Relaxed structures from a DFT study of these cases:
- bis(cyclopentadienyl)dimethylhafnium adsorbed on a full inhibitor layer of acetylacetone (enol) (bound by Hacac + OH* → C5H7O2* + H2O; 3.3 per nm²) on amorphous HfO2 with 6.7 OH per nm²
- the reaction [C5H7O2]* + HfCp2Me2 → Me* + [C5H7O2]Hf(C5H5)2Me* (HfCp2Me2 = bis(cyclopentadienyl)dimethylhafnium) at a full inhibitor layer of acetylacetone (enol) (bound by Hacac + OH* → C5H7O2* + H2O; 3.3 per nm²) on amorphous HfO2 with 6.7 OH per nm²
- the reaction O-H* + HfCp2Me2 → O-Hf(C5H5)2Me* + CH4 (HfCp2Me2 = bis(cyclopentadienyl)dimethylhafnium) at a full inhibitor layer of acetylacetone (enol) (bound by Hacac + OH* → C5H7O2* + H2O; 3.3 per nm²) on amorphous HfO2 with 6.7 OH per nm²
- the reaction O-H* + HfCp2Me2 → O-Hf(C5H5)Me2* + CpH (HfCp2Me2 = bis(cyclopentadienyl)dimethylhafnium) at a full inhibitor layer of acetylacetone (enol) (bound by Hacac + OH* → C5H7O2* + H2O; 3.3 per nm²) on amorphous HfO2 with 6.7 OH per nm²
- bis(cyclopentadienyl)dimethylhafnium adsorbed on a full inhibitor layer of acetylacetone (enol) (bound by Hacac + OH* → C5H7O2* + H2O; 3.3 per nm²), less one molecule per cell, on amorphous HfO2 with 6.7 OH per nm²
- the reaction [C5H7O2]* + HfCp2Me2 → Me* + [C5H7O2]Hf(C5H5)2Me* (HfCp2Me2 = bis(cyclopentadienyl)dimethylhafnium) at a full inhibitor layer of acetylacetone (enol) (bound by Hacac + OH* → C5H7O2* + H2O; 3.3 per nm²), less one molecule per cell, on amorphous HfO2 with 6.7 OH per nm²
- the reaction O-H* + HfCp2Me2 → O-Hf(C5H5)2Me* + CH4 (HfCp2Me2 = bis(cyclopentadienyl)dimethylhafnium) at a full inhibitor layer of acetylacetone (enol) (bound by Hacac + OH* → C5H7O2* + H2O; 3.3 per nm²), less one molecule per cell, on amorphous HfO2 with 6.7 OH per nm²
- the reaction O-H* + HfCp2Me2 → O-Hf(C5H5)Me2* + CpH (HfCp2Me2 = bis(cyclopentadienyl)dimethylhafnium) at a full inhibitor layer of acetylacetone (enol) (bound by Hacac + OH* → C5H7O2* + H2O; 3.3 per nm²), less one molecule per cell, on amorphous HfO2 with 6.7 OH per nm²

They can include metastable forms and reference structures, such as a clean host or a free molecule. Learned potentials proposed many of the starting structures, and made any amorphous part.

A slab (C27H48Hf29O66), relaxed in r2SCAN+rVV10 with the first 49 atoms held:
170
Lattice="11.0452 0 0 -0.3012 10.8186 0 0 0 32.5" pbc="T T F"
H 3.936 6.808 6
O 4.147 7.473 6.655
H 0.503 1.544 7.021
H 2.618 3.776 7.005
O 1.034 0.885 7.479
O 1.971 3.436 7.627
H 6.892 8.544 7.691
O 1.544 9.102 7.87
O 9.528 8.735 8.066
Hf 3.057 7.979 8.209
H 4.377 10.627 8.22
O 2.018 6.307 8.3
O 4.565 9.685 8.312
O 6.901 8.257 8.61
Hf -0.088 9.996 8.559
O 10.165 4.413 8.75
Hf 2.333 1.742 8.914
O 4.261 1.958 8.916
Hf 1.026 4.792 8.981
H 6.879 6.044 8.958
O 9.872 0.572 9.287
O 6.962 5.309 9.578
O 7.571 2.533 9.751
Hf 8.725 8.243 9.782
O 1.72 0.124 9.932
Hf 5.617 9.168 10.042
O 1.548 3.061 10.13
Hf 8.717 4.309 10.109
O 3.958 7.954 10.117
Hf 5.618 2.347 10.356
O 9.403 6.454 10.389
O 10.53 9.066 10.431
O 5.564 0.263 10.567
Hf 8.797 1.012 10.78
O 7.66 9.826 10.836
O 0.983 5.385 10.872
O 5.046 4.194 10.951
O 6.887 7.56 10.973
O 9.74 2.813 11.216
Hf 6.206 5.764 11.69
O 1.466 8.172 11.661
Hf 0.733 10.249 11.7
Hf -0.152 6.857 11.828
Hf 0.517 3.438 11.92
O 7.726 4.499 11.956
O 4.279 2.079 12.061
O 6.846 1.814 12.203
Hf 3.387 7.977 12.179
O 5.192 9.052 12.168
O 9.968 0.177 12.263
O 1.005 1.491 12.354
O 4.196 6.154 12.377
O 10.287 5.045 12.597
O 2.795 10.201 12.603
Hf 5.143 0.315 12.68
Hf 7.38 8.68 12.74
Hf 4.063 3.942 12.842
O 9.422 8.116 12.78
O 2.068 4.044 13.142
O 6.821 6.867 13.478
O 6.686 10.448 13.479
Hf 7.44 3.194 13.576
O 5.809 4.351 13.618
O 0.445 9.927 13.719
O 0.391 6.866 13.908
Hf 10.768 1.087 13.982
O -0.043 3.165 14.189
O 8.857 1.782 14.284
O 3.015 8.114 14.264
Hf 10.26 5.145 14.58
O 4.425 0.134 14.656
O 3.84 2.752 14.676
Hf 10.142 8.626 14.719
Hf 2.236 10.111 14.734
O 8.294 4.774 14.772
O 7.948 8.743 14.83
O 6.534 1.874 14.999
H 5.015 6.635 15.024
Hf 7.885 0.174 15.114
O 1.526 1.238 15.098
Hf 1.91 3.335 15.07
O 3.206 5.274 15.127
Hf 7.532 6.694 15.424
Hf 1.865 6.836 15.377
O 9.61 10.539 15.391
O 9.569 6.869 15.638
O 0.784 4.992 15.839
O 0.977 8.666 15.832
O 5.47 6.486 15.872
Hf 4.873 1.624 16.028
O 6.221 10.813 16.637
O 5.602 3.605 16.729
H 6.542 3.839 16.679
O 3.16 0.127 16.869
Hf 4.247 5.107 16.857
O 2.971 3.322 17.018
H 6.073 9.928 16.992
H 0.5 0.162 17.131
O 7.586 5.359 17.196
O 2.816 6.713 17.224
O 7.361 8.018 17.236
C 2.46 0.317 17.94
H 2.604 3.057 17.87
H 0.755 9.537 17.926
C 0.76 10.627 18
H 2.568 7.076 18.084
O 5.072 1.547 18.229
C 7.989 5.479 18.397
C 7.816 7.918 18.416
H 9.096 3.697 18.708
H 8.686 9.829 18.723
H 0.576 0.132 18.92
H 7.365 3.527 18.96
C 8.199 6.712 19.017
C 2.959 0.968 19.071
C 8.216 4.192 19.132
C 4.502 5.335 19.126
H 6.984 9.76 19.121
C 4.281 1.433 19.198
C 7.92 9.202 19.191
H 5.477 4.946 19.449
H 0.608 7.413 19.403
H 4.422 6.365 19.488
H 3.746 4.765 19.684
H 2.104 6.531 19.766
H 2.087 8.306 19.83
H 2.318 1.009 19.94
H 8.561 6.731 20.036
C 1.502 7.403 20.037
H 10.821 5.35 20.114
H 8.374 4.334 20.199
H 8.18 9.043 20.237
C 4.81 1.821 20.55
H 5.115 2.869 20.524
H 10.66 9.306 20.483
H 5.705 1.23 20.76
H 2.095 4.415 21.081
C 0.03 5.25 21.157
H 5.798 6.815 21.204
H 5.481 8.535 21.164
H 4.08 1.672 21.345
C -0.094 9.266 21.52
H 1.937 10.176 21.492
C 1.251 4.745 21.669
C 5.629 7.69 21.839
O 3.302 7.408 21.98
C 1.127 9.743 22.058
H 9.263 6.008 22.194
C 10.266 5.616 22.25
Hf 1.183 7.217 22.307
H 6.502 7.864 22.467
H 9.219 8.274 22.49
C 4.385 7.473 22.646
C 10.204 8.703 22.573
C 1.192 4.799 23.071
C -0.05 5.369 23.442
C 1.13 9.476 23.437
H 1.984 4.521 23.749
C -0.074 8.803 23.761
C 4.457 7.347 24.034
H 1.942 9.679 24.118
O 2.145 7.037 24.345
H 10.66 5.555 24.45
H 5.421 7.414 24.517
H 10.688 8.448 24.74
C 3.316 7.125 24.814
C 3.442 6.984 26.305
H 3.012 6.029 26.614
H 4.474 7.044 26.644
H 2.855 7.767 26.79

A slab (C27H48Hf29O66), relaxed in r2SCAN+rVV10 with the first 49 atoms held:
170
Lattice="11.0452 0 0 -0.3012 10.8186 0 0 0 32.5" pbc="T T F"
H 3.936 6.808 6
O 4.147 7.473 6.655
H 0.503 1.544 7.021
H 2.618 3.776 7.005
O 1.034 0.885 7.479
O 1.971 3.436 7.627
H 6.892 8.544 7.691
O 1.544 9.102 7.869
O 9.528 8.735 8.066
Hf 3.057 7.979 8.209
H 4.377 10.627 8.22
O 2.018 6.307 8.3
O 4.565 9.685 8.312
O 6.901 8.257 8.61
Hf -0.088 9.996 8.559
O 10.165 4.413 8.75
Hf 2.333 1.742 8.914
O 4.261 1.958 8.916
Hf 1.026 4.792 8.981
H 6.879 6.044 8.958
O 9.872 0.572 9.287
O 6.962 5.309 9.578
O 7.571 2.533 9.751
Hf 8.725 8.243 9.782
O 1.72 0.124 9.932
Hf 5.617 9.168 10.042
O 1.548 3.061 10.13
Hf 8.717 4.309 10.109
O 3.958 7.954 10.117
Hf 5.618 2.347 10.356
O 9.403 6.454 10.389
O 10.53 9.066 10.431
O 5.564 0.263 10.567
Hf 8.797 1.012 10.78
O 7.66 9.826 10.836
O 0.983 5.385 10.872
O 5.046 4.194 10.951
O 6.887 7.56 10.973
O 9.74 2.813 11.216
Hf 6.206 5.764 11.69
O 1.466 8.172 11.661
Hf 0.733 10.249 11.7
Hf -0.152 6.857 11.828
Hf 0.517 3.438 11.92
O 7.726 4.499 11.956
O 4.279 2.079 12.061
O 6.846 1.814 12.203
Hf 3.387 7.977 12.179
O 5.192 9.052 12.168
O 9.964 0.175 12.265
O 1.002 1.49 12.349
O 4.193 6.154 12.371
O 10.286 5.047 12.596
O 2.796 10.199 12.607
Hf 5.145 0.317 12.683
Hf 7.38 8.681 12.736
Hf 4.062 3.944 12.838
O 9.426 8.113 12.776
O 2.068 4.043 13.142
O 6.814 6.869 13.477
O 6.685 10.448 13.472
Hf 7.433 3.193 13.579
O 5.806 4.358 13.617
O 0.445 9.925 13.719
O 0.4 6.865 13.915
Hf 10.766 1.089 13.979
O -0.044 3.167 14.184
O 8.857 1.789 14.289
O 3.013 8.109 14.279
Hf 10.257 5.145 14.579
O 4.425 0.128 14.663
O 3.841 2.761 14.675
Hf 10.14 8.627 14.713
Hf 2.235 10.111 14.738
O 8.29 4.771 14.777
O 7.953 8.748 14.812
O 6.518 1.86 14.974
Hf 7.887 0.176 15.105
O 1.524 1.245 15.083
Hf 1.906 3.337 15.068
O 3.195 5.282 15.136
H 4.981 6.731 15.088
Hf 7.526 6.692 15.417
Hf 1.855 6.837 15.402
O 9.611 10.54 15.387
O 9.563 6.869 15.625
O 0.776 4.989 15.845
O 0.978 8.672 15.843
O 5.462 6.528 15.91
Hf 4.864 1.629 16.027
O 6.55 0.011 16.646
O 5.629 3.596 16.709
H 6.57 3.831 16.717
Hf 4.261 5.08 16.847
O 3.137 0.17 16.857
O 2.984 3.302 17.007
H 6.147 9.948 17.025
H 0.479 0.206 17.093
O 7.579 5.381 17.206
O 7.441 8.038 17.205
O 2.797 6.664 17.275
C 2.428 0.37 17.927
H 2.643 3.032 17.87
H 0.721 9.598 17.93
C 0.727 10.689 17.975
H 2.662 7.064 18.14
H 5.135 8.201 18.145
O 5.065 1.537 18.238
H 9.103 9.824 18.245
C 8.141 5.522 18.342
C 8.108 7.965 18.285
H 3.662 9.174 18.303
H 9.085 3.632 18.541
C 4.595 8.904 18.788
H 0.531 0.2 18.886
C 8.509 6.758 18.871
C 8.453 9.272 18.933
H 5.217 9.795 18.894
C 2.938 0.988 19.068
C 8.379 4.252 19.102
C 4.582 5.174 19.093
H 7.555 9.882 19.061
C 4.283 1.381 19.209
H 7.439 3.695 19.157
H 5.541 5.693 19.251
H 4.742 4.15 19.454
H 3.86 5.654 19.751
H 9.047 6.795 19.807
H 0.479 7.597 19.816
H 2.305 1.004 19.945
H 1.501 5.071 19.896
H 8.974 9.15 19.881
H 8.77 4.424 20.102
C 4.351 8.275 20.122
O 3.149 7.928 20.386
H 0.799 9.177 20.528
C 4.844 1.561 20.591
H 5.686 2.251 20.574
H 6.425 8.327 20.609
C 0.529 8.144 20.766
H 5.205 0.588 20.946
C 5.445 8.024 20.95
C 1.417 5.082 20.974
H 10.559 8.161 21.181
H 4.085 1.905 21.294
H 10.394 5.836 21.3
H 3.428 4.428 21.637
C 0.283 5.497 21.715
C 2.425 4.728 21.892
C 5.352 7.104 21.997
H 6.714 5.499 22.193
Hf 2.105 7.232 22.168
H 2.03 10.416 22.153
H 7.49 7.086 22.31
O 4.255 6.669 22.454
C 6.603 6.515 22.582
C 2.051 9.666 22.928
C 0.597 5.416 23.084
C 1.939 4.964 23.199
H 4.222 9.323 23.212
H -0.109 9.258 23.275
C 0.92 9.042 23.509
C 3.204 9.09 23.488
H 6.515 6.444 23.667
H -0.071 5.649 23.897
H 2.486 4.807 24.116
C 1.382 8.086 24.437
C 2.796 8.093 24.409
H 3.449 7.457 24.986
H 0.767 7.46 25.063

A slab (C15H32Hf28O66), relaxed in r2SCAN+rVV10 with the first 49 atoms held:
141
Lattice="11.0452 0 0 -0.3012 10.8186 0 0 0 30" pbc="T T F"
H 3.936 6.808 6
O 4.147 7.473 6.655
H 0.503 1.544 7.021
H 2.618 3.776 7.005
O 1.034 0.885 7.479
O 1.971 3.436 7.627
H 6.892 8.544 7.691
O 1.544 9.102 7.87
O 9.528 8.735 8.066
Hf 3.057 7.979 8.209
H 4.377 10.627 8.22
O 2.018 6.307 8.3
O 4.565 9.685 8.312
O 6.901 8.257 8.61
Hf -0.088 9.996 8.559
O 10.165 4.413 8.75
Hf 2.333 1.742 8.914
O 4.261 1.958 8.916
Hf 1.026 4.792 8.981
H 6.879 6.044 8.958
O 9.872 0.572 9.287
O 6.962 5.309 9.578
O 7.571 2.533 9.751
Hf 8.725 8.243 9.782
O 1.72 0.124 9.932
Hf 5.617 9.168 10.042
O 1.548 3.061 10.13
Hf 8.717 4.309 10.109
O 3.958 7.954 10.117
Hf 5.618 2.347 10.356
O 9.403 6.454 10.389
O 10.53 9.066 10.431
O 5.564 0.263 10.567
Hf 8.797 1.012 10.78
O 7.66 9.826 10.836
O 0.983 5.385 10.872
O 5.046 4.194 10.951
O 6.887 7.56 10.973
O 9.74 2.813 11.216
Hf 6.206 5.764 11.69
O 1.466 8.172 11.661
Hf 0.733 10.249 11.7
Hf -0.152 6.857 11.828
Hf 0.517 3.438 11.92
O 7.726 4.499 11.956
O 4.279 2.079 12.061
O 6.846 1.814 12.203
Hf 3.387 7.977 12.179
O 5.192 9.052 12.168
O 9.935 0.136 12.27
O 0.959 1.451 12.325
O 4.197 6.14 12.307
O 10.296 5.032 12.576
O 2.81 10.192 12.603
Hf 5.144 0.317 12.676
Hf 7.38 8.671 12.738
Hf 4.041 4.02 12.802
O 9.422 8.099 12.768
O 2.097 3.736 13.133
O 6.808 6.852 13.467
O 6.677 10.434 13.482
Hf 7.438 3.165 13.603
O 5.757 4.266 13.702
O 0.466 9.911 13.719
O 0.404 6.86 13.883
Hf 10.754 1.059 13.958
O 8.854 1.744 14.248
O 10.953 3.147 14.19
O 3.084 8.132 14.283
Hf 10.263 5.154 14.553
O 4.417 0.215 14.651
O 8.294 4.767 14.74
O 3.202 5.271 14.664
Hf 10.166 8.593 14.699
Hf 2.261 10.097 14.738
O 7.963 8.723 14.812
Hf 7.921 0.127 15.103
O 1.518 1.216 15.086
O 6.59 1.835 15.058
Hf 1.831 3.253 15.112
O 3.877 2.887 15.166
H 4.999 6.946 15.18
Hf 7.536 6.659 15.427
Hf 1.926 6.821 15.412
O 9.635 10.51 15.384
O 9.578 6.85 15.613
O 0.795 4.995 15.783
O 1.016 8.63 15.818
O 5.491 6.455 15.861
Hf 5.015 1.491 16.177
Hf 4.196 4.838 16.303
O 6.283 10.707 16.639
O 3.191 0.094 16.866
O 5.612 3.512 16.956
O 2.993 6.352 17.024
O 2.598 3.638 17.126
H 6.251 9.858 17.1
H 0.53 0.096 17.153
H 6.491 3.812 17.238
O 7.662 5.339 17.208
O 7.451 7.988 17.232
H 2.001 4.19 17.645
H 4.573 8.51 17.911
H 0.804 9.461 17.912
C 2.496 0.253 17.961
C 0.801 10.548 18.009
H 9.354 3.586 18.147
C 8.435 5.496 18.214
C 8.226 7.925 18.243
O 5.14 1.348 18.307
H 3.696 6.39 18.324
H 9.011 9.893 18.284
C 8.825 6.746 18.695
H 0.615 0.023 18.937
C 8.884 4.239 18.89
C 4.465 8.513 19.001
C 8.474 9.219 18.959
C 2.992 0.866 19.103
O 4.374 6.131 19.052
H 3.397 8.635 19.205
H 7.523 9.7 19.196
C 4.304 1.334 19.258
H 8.008 3.725 19.293
H 5.001 9.361 19.422
C 4.955 7.211 19.548
H 9.481 6.79 19.552
H 9.582 4.431 19.703
H 9.058 9.091 19.87
H 2.332 0.925 19.957
H 5.037 2.899 20.48
C 5.922 7.146 20.504
C 4.787 1.836 20.576
O 6.26 4.801 20.659
H 5.719 1.329 20.835
H 6.299 8.091 20.874
C 6.514 5.941 21.04
H 4.056 1.698 21.37
H 8.242 6.934 21.893
C 7.523 6.156 22.155
H 8.04 5.223 22.368
H 7.005 6.491 23.058
